Relaxed point defects in Cd3BeO4 (Pmn21)

Each is one defect in a periodic cell, named by the atoms that it adds and removes. Nearby atoms may have rearranged, and its site needn't be the most stable one. Unless it was free, the lattice is the bulk crystal's, which may come from another functional.

One interstitial H atom (Be8Cd24HO32, charge +1), loosely relaxed in r2SCAN:
65
Lattice="6.6659 5.8391 -5.4151 6.6659 -5.8391 -5.4151 -6.6659 5.8391 -5.4151" pbc="T T T"
O 6.684 4.78 -15.186
Be 6.652 4.661 -13.587
O 5.263 3.965 -13.058
O 8.039 4.005 -13.033
H 5.519 6.212 -12.637
O 3.557 6.876 -12.538
Be 10.006 1.029 -10.891
Cd 4.966 3.863 -10.856
Be 3.423 6.859 -10.882
Cd 1.702 9.757 -10.864
Cd 6.684 0.887 -10.815
Be 3.337 1.027 -10.83
Cd 1.701 3.918 -10.793
Cd 8.385 3.888 -10.844
Cd 0.038 6.692 -10.827
O 2.008 7.633 -10.411
O 10.052 -0.517 -10.301
O 1.925 1.791 -10.256
O 4.713 1.776 -10.276
O 8.662 1.797 -10.285
O 3.366 5.288 -10.347
O 6.709 -1.048 -9.784
O 6.666 4.707 -9.8
O -0.023 4.772 -9.769
Cd -1.749 2.204 -8.36
Be 6.672 -1.012 -8.162
Cd 3.303 -0.859 -8.16
Be 6.671 4.748 -8.172
Cd 3.359 4.958 -8.152
Cd -1.642 7.685 -8.176
Cd 1.664 7.738 -8.214
Cd 9.969 -0.906 -8.132
Cd 8.369 1.847 -8.084
Cd 1.571 1.927 -8.095
Cd 5.011 1.88 -8.089
Be 0 4.854 -8.14
O 5.265 -1.786 -7.673
O 8.03 -1.786 -7.564
O 6.682 0.545 -7.598
O 1.373 4.033 -7.627
O 5.288 4.005 -7.612
O 8.055 3.976 -7.629
O -1.393 4.137 -7.556
O 0.037 6.409 -7.599
O -0.194 0.452 -7.471
O 3.248 1.04 -7.077
O 3.304 6.869 -7.098
O -3.345 6.956 -7.041
Cd 6.694 -5.012 -5.469
Cd 4.956 -1.8 -5.511
Cd 1.736 3.984 -5.452
Be 3.323 1.038 -5.442
Cd -1.68 3.921 -5.37
Cd 4.979 3.919 -5.429
Cd 0.074 0.885 -5.156
O 4.763 -3.983 -5.051
O 4.738 1.79 -4.957
O 3.299 -0.519 -4.865
O -1.905 1.799 -4.862
O 1.991 1.87 -4.877
O -3.344 5.289 -4.918
Cd 3.277 -0.8 -2.668
Cd 1.637 1.966 -2.679
Cd -1.637 1.912 -2.649
O 0.029 0.512 -2.245

One interstitial H atom (Be8Cd24HO32, charge -1), loosely relaxed in r2SCAN:
65
Lattice="6.6659 5.8391 -5.4151 6.6659 -5.8391 -5.4151 -6.6659 5.8391 -5.4151" pbc="T T T"
O 6.656 4.756 -15.184
Be 6.68 4.811 -13.563
Cd 3.332 5.014 -13.464
O 8.054 3.99 -13.046
O 5.29 4.07 -12.986
O 3.331 6.998 -12.539
Cd 6.693 0.816 -10.858
Be 3.332 1.008 -10.909
Be 9.997 0.999 -10.868
Cd 8.348 3.923 -10.861
Be 3.331 6.919 -10.906
Cd 1.678 9.787 -10.876
Cd 1.748 3.902 -10.782
Cd 4.912 3.901 -10.784
O 1.901 1.745 -10.417
O 4.762 1.742 -10.418
O 8.62 1.802 -10.36
O 3.331 5.379 -10.378
O 1.935 7.679 -10.355
O 9.997 -0.54 -10.248
O 6.673 -1.085 -9.77
O 0.006 4.763 -9.787
O 6.655 4.763 -9.786
H 3.336 3.13 -8.854
Cd -1.585 1.914 -8.17
Cd 8.25 1.913 -8.171
Cd 1.699 1.962 -8.175
Cd 4.963 1.962 -8.177
Cd 1.656 7.707 -8.161
Be 6.648 -1.028 -8.148
Cd 3.33 -0.866 -8.144
Be -0.042 4.813 -8.143
Be 6.705 4.811 -8.143
Cd 3.333 4.868 -8.128
Cd -1.629 7.8 -8.11
O 8.097 4.036 -7.651
O 5.273 -1.847 -7.632
O 8.038 -1.767 -7.57
O 0.057 0.555 -7.621
O 6.606 0.556 -7.624
O -1.433 4.037 -7.649
O -0.023 6.392 -7.641
O 1.248 4.031 -7.512
O 5.418 4.031 -7.508
O 3.331 6.792 -7.098
O -3.335 6.91 -7.117
O 3.331 0.997 -7.05
Cd -1.683 3.947 -5.461
Cd 6.636 -5.022 -5.443
Cd 4.979 -1.917 -5.446
Cd 6.655 0.85 -5.426
Cd 0.007 0.851 -5.424
Be 3.331 0.993 -5.436
Cd 1.723 3.904 -5.402
Cd 4.939 3.904 -5.397
O 4.708 -4.038 -4.945
O 3.33 -0.574 -4.906
O -1.94 1.84 -4.938
O 1.955 1.783 -4.879
O 4.706 1.782 -4.878
O -3.336 5.288 -4.921
Cd 3.333 -0.835 -2.731
Cd -1.658 1.87 -2.745
Cd 1.626 1.963 -2.696
O 0.021 0.554 -2.226
